Relaxed crystal structures

TlSbTe2 (R-3m), relaxed in r2SCAN+rVV10:
{"group": "R-3m", "cell": {"a": 4.365, "c": 49.077}, "sites": [["Sb", "3a", 0, 0, 0], ["Sb", "3b", 0, 0, 0.5], ["Tl", "6c", 0, 0, 0.0845], ["Te", "6c", 0, 0, 0.7029], ["Te", "6c", 0, 0, 0.7976]]}

TlSbTe2 (P-3m1), relaxed in r2SCAN+rVV10:
{"group": "P-3m1", "cell": {"a": 4.335, "c": 8.316}, "sites": [["Sb", "1a", 0, 0, 0], ["Tl", "1b", 0, 0, 0.5], ["Te", "2d", "1/3", "2/3", 0.2162]]}

Tl4Sb2Te5 (R-3m), relaxed in r2SCAN+rVV10:
{"group": "R-3m", "cell": {"a": 4.492, "c": 63.285}, "sites": [["Te", "3a", 0, 0, 0], ["Tl", "6c", 0, 0, 0.362], ["Te", "6c", 0, 0, 0.733], ["Sb", "6c", 0, 0, 0.091], ["Te", "6c", 0, 0, 0.454], ["Tl", "6c", 0, 0, 0.8159]]}

TlHg2SbTe4 (R-3m), relaxed in r2SCAN+rVV10:
{"group": "R-3m", "cell": {"a": 4.527, "c": 46.519}, "sites": [["Sb", "3a", 0, 0, 0], ["Tl", "3b", 0, 0, 0.5], ["Te", "6c", 0, 0, 0.702], ["Hg", "6c", 0, 0, 0.7623], ["Te", "6c", 0, 0, 0.1199]]}

TlHg2SbTe4 (P-3m1), relaxed in r2SCAN+rVV10:
{"group": "P-3m1", "cell": {"a": 4.533, "c": 15.477}, "sites": [["Sb", "1a", 0, 0, 0], ["Tl", "1b", 0, 0, 0.5], ["Te", "2d", "1/3", "2/3", 0.1057], ["Hg", "2d", "1/3", "2/3", 0.2872], ["Te", "2d", "1/3", "2/3", 0.6402]]}

TlHg3SbTe5 (R-3m), relaxed in r2SCAN+rVV10:
{"group": "R-3m", "cell": {"a": 4.556, "c": 115.211}, "sites": [["Tl", "3a", 0, 0, 0], ["Tl", "3b", 0, 0, 0.5], ["Te", "6c", 0, 0, 0.3521], ["Hg", "6c", 0, 0, 0.695], ["Te", "6c", 0, 0, 0.7194], ["Sb", "6c", 0, 0, 0.0669], ["Te", "6c", 0, 0, 0.4142], ["Hg", "6c", 0, 0, 0.4387], ["Te", "6c", 0, 0, 0.1139], ["Hg", "6c", 0, 0, 0.1383], ["Te", "6c", 0, 0, 0.8145]]}

TlCd2SbTe4 (R-3m), relaxed in r2SCAN+rVV10:
{"group": "R-3m", "cell": {"a": 4.512, "c": 46.972}, "sites": [["Sb", "3a", 0, 0, 0], ["Tl", "3b", 0, 0, 0.5], ["Te", "6c", 0, 0, 0.7017], ["Cd", "6c", 0, 0, 0.7615], ["Te", "6c", 0, 0, 0.1187]]}

TlHg2SbTe4 (R-3m), relaxed in r2SCAN+rVV10:
{"group": "R-3m", "cell": {"a": 4.538, "c": 92.052}, "sites": [["Sb", "3a", 0, 0, 0], ["Sb", "3b", 0, 0, 0.5], ["Te", "6c", 0, 0, 0.3511], ["Hg", "6c", 0, 0, 0.3817], ["Te", "6c", 0, 0, 0.0591], ["Hg", "6c", 0, 0, 0.0897], ["Te", "6c", 0, 0, 0.4353], ["Tl", "6c", 0, 0, 0.7922], ["Te", "6c", 0, 0, 0.1484]]}

TlHgSbTe3 (R-3m), relaxed in r2SCAN+rVV10:
{"group": "R-3m", "cell": {"a": 4.462, "c": 71.285}, "sites": [["Sb", "3a", 0, 0, 0], ["Sb", "3b", 0, 0, 0.5], ["Te", "6c", 0, 0, 0.3569], ["Hg", "6c", 0, 0, 0.3962], ["Te", "6c", 0, 0, 0.0795], ["Tl", "6c", 0, 0, 0.778], ["Te", "6c", 0, 0, 0.1426]]}

TlHg2SbTe4 (R-3m), relaxed in r2SCAN+rVV10:
{"group": "R-3m", "cell": {"a": 4.512, "c": 93.625}, "sites": [["Sb", "3a", 0, 0, 0], ["Sb", "3b", 0, 0, 0.5], ["Te", "6c", 0, 0, 0.6843], ["Hg", "6c", 0, 0, 0.7144], ["Te", "6c", 0, 0, 0.3919], ["Hg", "6c", 0, 0, 0.4219], ["Te", "6c", 0, 0, 0.7675], ["Tl", "6c", 0, 0, 0.125], ["Te", "6c", 0, 0, 0.8152]]}

TlHg2SbTe4 (P-3m1), relaxed in r2SCAN+rVV10:
{"group": "P-3m1", "cell": {"a": 4.537, "c": 30.722}, "sites": [["Tl", "1a", 0, 0, 0], ["Tl", "1b", 0, 0, 0.5], ["Te", "2d", "1/3", "2/3", 0.0706], ["Hg", "2d", "1/3", "2/3", 0.8928], ["Te", "2d", "1/3", "2/3", 0.8016], ["Hg", "2c", 0, 0, 0.2309], ["Te", "2c", 0, 0, 0.3228], ["Sb", "2d", "1/3", "2/3", 0.6247], ["Te", "2d", "1/3", "2/3", 0.4307]]}

TlHg2SbTe4 (C2), relaxed in r2SCAN+rVV10:
{"group": "C2", "cell": {"a": 7.843, "b": 4.542, "c": 30.671, "beta": 94.73}, "sites": [["Sb", "2a", 0, 0.22, 0], ["Sb", "2b", 0, 0.5953, 0.5], ["Te", "4c", 0.6824, 0.1869, 0.0541], ["Hg", "4c", 0.7285, 0.0235, 0.1431], ["Te", "4c", 0.0708, 0.0383, 0.1767], ["Hg", "4c", 0.0889, 0.0957, 0.268], ["Te", "4c", 0.4356, 0.091, 0.305], ["Tl", "4c", 0.7919, 0.0936, 0.3761], ["Te", "4c", 0.1486, 0.0912, 0.4451]]}
